Relaxed surfaces of CoNiSi4 (P4/mmm)

Miller indices refer to the conventional cell with roughly a = 3.8 Å, c = 5.4 Å. A slab's termination, or an adsorbate's site, needn't be the most stable one. Unless it was free, the lattice is the bulk crystal's, which may come from another functional.

A (101) slab with C added as an adsorbate (1 C, 6 Co, 6 Ni and 24 Si atoms), relaxed in RPBE with the first 20 atoms held:
37
Lattice="-7.6456 0 0 -3.8228 -6.6378 0 0 0 21.8601" pbc="T T F"
Si -5.734 -3.264 5.845
Si -1.911 -3.264 5.845
Si -7.646 -0.021 5.813
Si -3.823 -0.021 5.813
Ni -9.557 -5.509 6.507
Ni -5.734 -5.509 6.507
Co -7.646 -2.195 6.535
Co -3.823 -2.195 6.535
Si -7.646 -4.392 7.333
Si -3.823 -4.392 7.333
Si -5.734 -1.094 7.317
Si -1.911 -1.094 7.317
Si -7.646 -2.219 8.835
Si -3.823 -2.219 8.835
Si -9.557 -5.488 8.87
Si -5.734 -5.488 8.87
Co -7.646 -4.403 9.68
Co -3.823 -4.403 9.68
Ni -5.734 -1.084 9.68
Ni -1.911 -1.084 9.68
Si -5.712 -3.334 10.441
Si -7.648 -6.584 10.477
Si -3.834 -6.586 10.472
Si -1.913 -3.322 10.46
Si -3.782 -4.374 12.007
Si -7.604 -4.348 11.981
Si -5.718 -1.106 12.001
Si -1.934 -1.003 12.049
Co -11.417 -6.582 12.794
Co -7.733 -6.554 12.826
Ni -5.699 -3.276 12.835
Ni -1.87 -3.213 12.824
C -9.657 -6.167 13.204
Si -5.736 -5.528 13.462
Si -7.608 -2.145 13.487
Si -3.785 -2.146 13.503
Si -8.761 -4.956 14.287

A (101) slab with C added as an adsorbate (1 C, 6 Co, 6 Ni and 24 Si atoms), relaxed in RPBE with the first 20 atoms held:
37
Lattice="-7.6456 0 0 -3.8228 -6.6378 0 0 0 21.8601" pbc="T T F"
Si -5.734 -3.264 5.845
Si -1.911 -3.264 5.845
Si -7.646 -0.021 5.813
Si -3.823 -0.021 5.813
Ni -9.557 -5.509 6.507
Ni -5.734 -5.509 6.507
Co -7.646 -2.195 6.535
Co -3.823 -2.195 6.535
Si -7.646 -4.392 7.333
Si -3.823 -4.392 7.333
Si -5.734 -1.094 7.317
Si -1.911 -1.094 7.317
Si -7.646 -2.219 8.835
Si -3.823 -2.219 8.835
Si -9.557 -5.488 8.87
Si -5.734 -5.488 8.87
Co -7.646 -4.403 9.68
Co -3.823 -4.403 9.68
Ni -5.734 -1.084 9.68
Ni -1.911 -1.084 9.68
Si -9.551 -3.33 10.431
Si -7.65 -6.592 10.469
Si -3.825 -6.564 10.478
Si -5.734 -3.319 10.463
Si -7.698 -4.459 12.035
Si -3.877 -4.404 11.999
Si -5.82 -1.071 11.992
Si -1.901 -1.049 12.006
Co -3.868 -6.599 12.802
Ni -5.814 -3.293 12.83
Ni -1.959 -3.292 12.814
Co -3.846 -0.074 12.814
C -3.212 -1.913 13.205
Si -9.575 -5.558 13.459
Si -5.763 -5.505 13.46
Si -7.676 -2.131 13.488
Si -4.68 -1.77 14.303

A (101) slab (6 Co, 6 Ni and 24 Si atoms), relaxed in RPBE with the first 20 atoms held:
36
Lattice="-7.6456 0 0 -3.8228 -6.6378 0 0 0 21.8601" pbc="T T F"
Si -5.734 -3.264 5.845
Si -1.911 -3.264 5.845
Si -7.646 -0.021 5.813
Si -3.823 -0.021 5.813
Ni -9.557 -5.509 6.507
Ni -5.734 -5.509 6.507
Co -7.646 -2.195 6.535
Co -3.823 -2.195 6.535
Si -7.646 -4.392 7.333
Si -3.823 -4.392 7.333
Si -5.734 -1.094 7.317
Si -1.911 -1.094 7.317
Si -7.646 -2.219 8.835
Si -3.823 -2.219 8.835
Si -9.557 -5.488 8.87
Si -5.734 -5.488 8.87
Co -7.646 -4.403 9.68
Co -3.823 -4.403 9.68
Ni -5.734 -1.084 9.68
Ni -1.911 -1.084 9.68
Si -7.646 -6.589 10.517
Si -3.823 -6.588 10.516
Si -5.735 -3.318 10.478
Si -1.912 -3.318 10.478
Si -7.65 -4.417 12.023
Si -3.828 -4.418 12.024
Si -5.739 -1.077 12.043
Si -1.918 -1.077 12.042
Co -7.652 -6.613 12.823
Co -3.83 -6.616 12.82
Ni -5.739 -3.3 12.845
Ni -1.916 -3.3 12.845
Si -9.565 -5.547 13.504
Si -5.74 -5.544 13.504
Si -7.651 -2.155 13.536
Si -3.827 -2.153 13.536

A (101) slab with H added as an adsorbate (6 Co, 1 H, 6 Ni and 24 Si atoms), relaxed in RPBE with the first 20 atoms held:
37
Lattice="-7.6456 0 0 -3.8228 -6.6378 0 0 0 21.8601" pbc="T T F"
Si -5.734 -3.264 5.845
Si -1.911 -3.264 5.845
Si -7.646 -0.021 5.813
Si -3.823 -0.021 5.813
Ni -9.557 -5.509 6.507
Ni -5.734 -5.509 6.507
Co -7.646 -2.195 6.535
Co -3.823 -2.195 6.535
Si -7.646 -4.392 7.333
Si -3.823 -4.392 7.333
Si -5.734 -1.094 7.317
Si -1.911 -1.094 7.317
Si -7.646 -2.219 8.835
Si -3.823 -2.219 8.835
Si -9.557 -5.488 8.87
Si -5.734 -5.488 8.87
Co -7.646 -4.403 9.68
Co -3.823 -4.403 9.68
Ni -5.734 -1.084 9.68
Ni -1.911 -1.084 9.68
Si -7.645 -6.59 10.498
Si -3.824 -6.59 10.516
Si -5.734 -3.317 10.463
Si -1.913 -3.317 10.468
Si -7.665 -4.402 11.988
Si -3.819 -4.42 12.015
Si -5.741 -1.071 12.043
Si -1.904 -1.076 12.031
Co -7.634 -6.608 12.811
Ni -5.727 -3.309 12.837
Co -3.815 -6.621 12.902
Ni -1.917 -3.296 12.858
Si -9.516 -5.532 13.469
Si -5.771 -5.515 13.456
Si -7.631 -2.202 13.495
Si -3.825 -2.149 13.49
H -4.477 -6.239 14.317

A (101) slab with H added as an adsorbate (6 Co, 1 H, 6 Ni and 24 Si atoms), relaxed in RPBE with the first 20 atoms held:
37
Lattice="-7.6456 0 0 -3.8228 -6.6378 0 0 0 21.8601" pbc="T T F"
Si -5.734 -3.264 5.845
Si -1.911 -3.264 5.845
Si -7.646 -0.021 5.813
Si -3.823 -0.021 5.813
Ni -9.557 -5.509 6.507
Ni -5.734 -5.509 6.507
Co -7.646 -2.195 6.535
Co -3.823 -2.195 6.535
Si -7.646 -4.392 7.333
Si -3.823 -4.392 7.333
Si -5.734 -1.094 7.317
Si -1.911 -1.094 7.317
Si -7.646 -2.219 8.835
Si -3.823 -2.219 8.835
Si -9.557 -5.488 8.87
Si -5.734 -5.488 8.87
Co -7.646 -4.403 9.68
Co -3.823 -4.403 9.68
Ni -5.734 -1.084 9.68
Ni -1.911 -1.084 9.68
Si -7.645 -6.587 10.494
Si -3.824 -6.587 10.494
Si -5.734 -3.321 10.469
Si -1.911 -3.32 10.479
Si -7.653 -4.41 12.014
Si -3.815 -4.41 12.013
Si -5.734 -1.096 12
Si -1.911 -1.081 12.044
Co -7.658 -6.602 12.804
Co -3.811 -6.602 12.803
Ni -5.734 -3.307 12.856
Ni -1.911 -3.277 12.93
Si -9.557 -5.582 13.48
Si -5.734 -5.55 13.453
Si -7.606 -2.115 13.491
Si -3.862 -2.115 13.491
H -9.557 -4.129 14.333

A (101) slab with OH added as an adsorbate (6 Co, 1 H, 6 Ni, 1 O and 24 Si atoms), relaxed in RPBE with the first 20 atoms held:
38
Lattice="-7.6456 0 0 -3.8228 -6.6378 0 0 0 21.8601" pbc="T T F"
Si -5.734 -3.264 5.845
Si -1.911 -3.264 5.845
Si -7.646 -0.021 5.813
Si -3.823 -0.021 5.813
Ni -9.557 -5.509 6.507
Ni -5.734 -5.509 6.507
Co -7.646 -2.195 6.535
Co -3.823 -2.195 6.535
Si -7.646 -4.392 7.333
Si -3.823 -4.392 7.333
Si -5.734 -1.094 7.317
Si -1.911 -1.094 7.317
Si -7.646 -2.219 8.835
Si -3.823 -2.219 8.835
Si -9.557 -5.488 8.87
Si -5.734 -5.488 8.87
Co -7.646 -4.403 9.68
Co -3.823 -4.403 9.68
Ni -5.734 -1.084 9.68
Ni -1.911 -1.084 9.68
Si -7.645 -6.595 10.498
Si -3.822 -6.587 10.519
Si -5.734 -3.317 10.46
Si -1.911 -3.317 10.459
Si -7.644 -4.419 12.008
Si -3.822 -4.408 12.053
Si -5.736 -1.07 12.063
Si -1.908 -1.071 12.063
Co -7.645 -6.609 12.779
Co -3.822 -6.602 12.816
Ni -5.737 -3.295 12.799
Ni -1.904 -3.296 12.797
Si -9.543 -5.542 13.505
Si -5.747 -5.542 13.505
Si -7.644 -2.153 13.528
Si -3.819 -2.117 13.638
O -3.807 -2.158 15.317
H -3.775 -3.049 15.703
